Relaxed surfaces of Ba2Ta2O7 (Cmcm)

Miller indices refer to the conventional cell with roughly a = 4.0 Å, b = 28.1 Å, c = 5.8 Å. A slab's termination, or an adsorbate's site, needn't be the most stable one. Unless it was free, the lattice is the bulk crystal's, which may come from another functional.

A (010) slab (4 Ba, 14 O and 4 Ta atoms), relaxed in r2SCAN:
22
Lattice="4.0284 0 0 0 5.864 0 0 0 27.2811" pbc="T T F"
O 2.014 0.049 7.998
O 2.014 2.883 7.998
Ba 0 4.398 8.617
Ta 2.014 1.466 9.122
O 0 1.466 9.468
O 2.014 2.965 10.858
O 2.014 5.831 10.858
Ta 2.014 4.398 12.109
Ba 0 1.466 12.166
O 0 4.398 12.272
O 2.014 0 13.641
O 2.014 2.932 13.641
O 0 1.466 15.009
Ba 0 4.398 15.115
Ta 2.014 1.466 15.172
O 2.014 0.033 16.423
O 2.014 2.899 16.423
O 0 4.398 17.813
Ta 2.014 4.398 18.159
Ba 0 1.466 18.664
O 2.014 2.981 19.283
O 2.014 5.815 19.283

A (010) slab (8 Ba, 28 O and 8 Ta atoms), relaxed in r2SCAN with the first 24 atoms held:
44
Lattice="4.0284 0 0 0 5.864 0 0 0 41.1128" pbc="T T F"
O 2.014 0 13.641
O 2.014 2.932 13.641
O 0 1.466 15
Ba 0 4.398 15.079
Ta 2.014 1.466 15.183
O 2.014 0.007 16.399
O 2.014 2.925 16.399
O 0 4.398 17.792
Ta 2.014 4.398 18.043
O 2.014 3.063 19.305
O 2.014 5.733 19.305
Ba 0 1.466 19.381
Ba 2.014 4.398 21.732
O 0 0.131 21.808
O 0 2.801 21.808
Ta 0 1.466 23.069
O 2.014 1.466 23.321
O 0 2.939 24.714
O 0 5.857 24.714
Ta 0 4.398 25.93
Ba 2.014 1.466 26.034
O 2.014 4.398 26.113
O 0 0 27.472
O 0 2.932 27.472
O 2.014 0.049 7.994
O 2.014 2.883 7.994
Ba 0 4.398 8.616
Ta 2.014 1.466 9.119
O 0 1.466 9.466
O 2.014 2.965 10.855
O 2.014 5.831 10.855
Ta 2.014 4.398 12.105
Ba 0 1.466 12.168
O 0 4.398 12.265
O 2.014 1.466 28.847
Ba 2.014 4.398 28.945
Ta 0 1.466 29.008
O 0 0.033 30.258
O 0 2.899 30.258
O 2.014 4.398 31.646
Ta 0 4.398 31.994
Ba 2.014 1.466 32.496
O 0 2.981 33.119
O 0 5.815 33.119
